Relaxed crystal structures

Sc4Ge2C (I4/mmm), relaxed in r2SCAN:
{"group": "I4/mmm", "cell": {"a": 4.329, "c": 14.18}, "sites": [["Sc", "4c", 0, 0.5, 0], ["Sc", "4e", 0, 0, 0.1638], ["Ge", "4e", 0, 0, 0.3605], ["C", "2a", 0, 0, 0]]}

Tb4CBi2 (I4/mmm), relaxed in r2SCAN:
{"group": "I4/mmm", "cell": {"a": 4.86, "c": 15.974}, "sites": [["Tb", "4c", 0, 0.5, 0], ["Tb", "4e", 0, 0, 0.1537], ["C", "2a", 0, 0, 0], ["Bi", "4e", 0, 0, 0.3564]]}

Er4Pb2C (I4/mmm), relaxed in r2SCAN:
{"group": "I4/mmm", "cell": {"a": 4.747, "c": 15.822}, "sites": [["Er", "4c", 0, 0.5, 0], ["Er", "4e", 0, 0, 0.1574], ["Pb", "4e", 0, 0, 0.3575], ["C", "2a", 0, 0, 0]]}

La4Pb2C (I4/mmm), relaxed in r2SCAN:
{"group": "I4/mmm", "cell": {"a": 5.137, "c": 17.053}, "sites": [["La", "4c", 0, 0.5, 0], ["La", "4e", 0, 0, 0.163], ["Pb", "4e", 0, 0, 0.3599], ["C", "2a", 0, 0, 0]]}

Sc4Sn2N (I4/mmm), relaxed in r2SCAN:
{"group": "I4/mmm", "cell": {"a": 4.373, "c": 14.956}, "sites": [["Sc", "4c", 0, 0.5, 0], ["Sc", "4e", 0, 0, 0.1541], ["Sn", "4e", 0, 0, 0.3551], ["N", "2a", 0, 0, 0]]}

Sc4Pb2C (I4/mmm), relaxed in r2SCAN:
{"group": "I4/mmm", "cell": {"a": 4.479, "c": 15.076}, "sites": [["Sc", "4c", 0, 0.5, 0], ["Sc", "4e", 0, 0, 0.1531], ["Pb", "4e", 0, 0, 0.355], ["C", "2a", 0, 0, 0]]}

Sc4Sn2C (I4/mmm), relaxed in r2SCAN:
{"group": "I4/mmm", "cell": {"a": 4.451, "c": 14.949}, "sites": [["Sc", "4c", 0, 0.5, 0], ["Sc", "4e", 0, 0, 0.1546], ["Sn", "4e", 0, 0, 0.357], ["C", "2a", 0, 0, 0]]}
